Relaxed structures: P63/mmc WSe2(0001) on P-421m BaSe3(100)

7 cells of WSe2(0001) on 2 of BaSe3(100), with [1-540] along [01-1]; the film is strained by −3.1% and −3.3% in the plane and +2.0% along its normal. The learned potential PET-MAD placed the film on the substrate, for up to three pairs of terminations. DFT then relaxed up to 6 Å on each side of the interface, with the rest of the substrate held and the rest of the film rigid, and the same atoms of each slab alone.

The interface (14 Ba, 98 Se and 28 W atoms), relaxed in r2SCAN+rVV10:
140
Lattice="4.2286 7.3075 0 -4.2286 7.3075 0 0 0 64.8" pbc="T T F"
Se -2.121 9.313 6.832
Se 2.107 9.313 6.832
Se 0.778 3.45 8.13
Se 0.779 10.758 8.13
Ba 0.023 0.088 8.534
Ba 0.023 7.395 8.534
Se -2.148 4.957 9.526
Se 2.08 4.957 9.526
Se -2.055 8.767 10.612
Se 2.173 8.767 10.612
Ba 0.017 3.712 11.927
Ba 0.017 11.02 11.927
Se -0.733 7.349 12.009
Se 3.495 7.349 12.009
Se -2.056 5.91 13.353
Se 2.172 5.91 13.353
Se -2.172 9.564 14.212
Se 2.056 9.564 14.212
Ba 0 0 15.61
Se 0.724 3.654 15.61
Ba 0 7.308 15.61
Se 0.724 10.961 15.61
Se -2.172 5.051 17.007
Se 2.056 5.051 17.007
Se -2.056 8.705 17.866
Se 2.172 8.705 17.866
Ba 0 3.654 19.263
Se -0.724 7.308 19.263
Se 3.504 7.308 19.263
Ba 0 10.961 19.263
Se -2.056 5.91 20.661
Se 2.172 5.91 20.661
Se -2.172 9.564 21.52
Se 2.056 9.564 21.52
Ba 0 0 22.917
Se 0.724 3.654 22.917
Ba 0 7.308 22.917
Se 0.724 10.961 22.917
Se -2.172 5.051 24.315
Se 2.056 5.051 24.315
Se -2.056 8.705 25.174
Se 2.172 8.705 25.174
Se -0.708 7.298 26.524
Se 3.521 7.297 26.52
Ba 0.017 3.618 26.599
Ba 0.017 10.926 26.602
Se -2.04 5.893 27.919
Se 2.19 5.898 27.919
Se -2.166 9.645 28.93
Se 2.072 9.629 28.918
Ba -4.196 7.263 30.012
Ba 0.018 7.271 30.017
Se 0.745 3.816 30.317
Se 0.729 11.106 30.277
Se -2.126 5.205 31.593
Se 2.117 5.284 31.56
Se 1.178 3.969 34.511
Se -1.216 6.083 34.51
Se 1.796 7.123 34.503
Se -3.644 8.164 34.496
Se -0.62 9.209 34.493
Se 2.401 10.247 34.496
Se -0.018 12.334 34.499
W -0.024 2.588 36.217
W -2.433 4.68 36.199
W 0.593 5.72 36.205
W 3.609 6.766 36.204
W -1.83 7.819 36.206
W 1.19 8.861 36.208
W -1.23 10.945 36.204
Se 1.19 3.984 37.916
Se -1.224 6.074 37.906
Se 1.797 7.117 37.909
Se -3.642 8.155 37.913
Se -0.623 9.208 37.911
Se 2.393 10.253 37.915
Se -0.016 12.336 37.908
Se -0.603 4.353 41.31
Se 2.417 5.397 41.31
Se -3.02 6.441 41.31
Se 0.001 7.485 41.31
Se 3.021 8.529 41.31
Se -2.416 9.573 41.31
Se 0.605 10.617 41.31
W 0.001 2.613 43.016
W -2.416 4.701 43.016
W 0.605 5.744 43.016
W 3.625 6.788 43.016
W -1.812 7.832 43.016
W 1.209 8.876 43.016
W -1.208 10.964 43.016
Se -0.604 4.353 44.721
Se 2.417 5.397 44.721
Se -3.02 6.441 44.721
Se 0 7.484 44.721
Se 3.021 8.528 44.721
Se -2.416 9.572 44.721
Se 0.604 10.616 44.721
Se -0.001 2.615 47.982
Se -2.417 4.702 47.982
Se 0.603 5.746 47.982
Se 3.624 6.79 47.982
Se -1.813 7.834 47.982
Se 1.207 8.878 47.982
Se -1.209 10.966 47.982
W -0.605 4.354 49.686
W 2.416 5.398 49.686
W -3.021 6.442 49.686
W -0.001 7.486 49.686
W 3.02 8.53 49.686
W -2.417 9.574 49.686
W 0.604 10.618 49.686
Se -0.002 2.615 51.39
Se -2.418 4.702 51.39
Se 0.602 5.746 51.39
Se 3.623 6.79 51.39
Se -1.814 7.834 51.39
Se 1.206 8.878 51.39
Se -1.21 10.966 51.39
Se -0.612 4.355 54.729
Se 2.408 5.399 54.729
Se -3.029 6.443 54.729
Se -0.008 7.487 54.729
Se 3.012 8.531 54.729
Se -2.425 9.575 54.729
Se 0.596 10.619 54.729
W -0.009 2.613 56.432
W -2.425 4.701 56.432
W 0.595 5.745 56.432
W 3.616 6.789 56.432
W -1.821 7.833 56.432
W 1.2 8.877 56.432
W -1.217 10.965 56.432
Se -0.616 4.354 58.14
Se 2.405 5.398 58.14
Se -3.032 6.442 58.14
Se -0.012 7.486 58.14
Se 3.009 8.53 58.14
Se -2.428 9.574 58.14
Se 0.593 10.618 58.14

The strained slab of P63/mmc WSe2(0001) alone (56 Se and 28 W atoms), relaxed in r2SCAN+rVV10:
84
Lattice="4.2286 7.3075 0 -4.2286 7.3075 0 0 0 38.4" pbc="T T F"
Se 1.219 4.018 7.398
Se -1.198 6.105 7.398
Se 1.823 7.149 7.398
Se -3.614 8.193 7.398
Se -0.594 9.237 7.398
Se 2.427 10.281 7.398
Se 0.011 12.369 7.397
W 0.011 2.624 9.101
W -2.406 4.712 9.101
W 0.615 5.756 9.101
W 3.635 6.8 9.101
W -1.802 7.844 9.101
W 1.219 8.888 9.101
W -1.197 10.976 9.101
Se 1.219 4.017 10.804
Se -1.197 6.105 10.804
Se 1.823 7.149 10.804
Se -3.613 8.193 10.804
Se -0.593 9.237 10.804
Se 2.427 10.281 10.804
Se 0.011 12.369 10.805
Se -0.588 4.363 14.114
Se 2.432 5.407 14.114
Se -3.004 6.45 14.114
Se 0.016 7.495 14.114
Se 3.037 8.538 14.114
Se -2.4 9.582 14.114
Se 0.62 10.626 14.114
W 0.016 2.622 15.819
W -2.4 4.71 15.819
W 0.62 5.754 15.819
W 3.64 6.798 15.819
W -1.796 7.842 15.819
W 1.224 8.886 15.819
W -1.192 10.973 15.819
Se -0.588 4.362 17.524
Se 2.432 5.406 17.524
Se -3.005 6.45 17.524
Se 0.016 7.494 17.524
Se 3.036 8.538 17.524
Se -2.401 9.582 17.524
Se 0.62 10.626 17.524
Se 0.015 2.624 20.785
Se -2.402 4.712 20.785
Se 0.619 5.756 20.785
Se 3.639 6.8 20.785
Se -1.798 7.843 20.785
Se 1.223 8.887 20.785
Se -1.194 10.975 20.785
W -0.589 4.364 22.489
W 2.431 5.407 22.489
W -3.006 6.451 22.489
W 0.015 7.495 22.489
W 3.035 8.539 22.489
W -2.402 9.583 22.489
W 0.619 10.627 22.489
Se 0.014 2.624 24.194
Se -2.403 4.712 24.194
Se 0.618 5.756 24.194
Se 3.638 6.8 24.194
Se -1.799 7.843 24.194
Se 1.222 8.887 24.194
Se -1.195 10.975 24.194
Se -0.597 4.364 27.532
Se 2.423 5.408 27.532
Se -3.013 6.452 27.532
Se 0.007 7.496 27.532
Se 3.027 8.54 27.532
Se -2.409 9.584 27.532
Se 0.611 10.628 27.532
W 0.007 2.623 29.235
W -2.41 4.71 29.235
W 0.611 5.755 29.235
W 3.631 6.798 29.235
W -1.806 7.842 29.235
W 1.215 8.886 29.235
W -1.202 10.974 29.235
Se -0.6 4.364 30.944
Se 2.42 5.407 30.944
Se -3.017 6.452 30.944
Se 0.004 7.495 30.944
Se 3.024 8.539 30.944
Se -2.413 9.583 30.944
Se 0.608 10.627 30.944
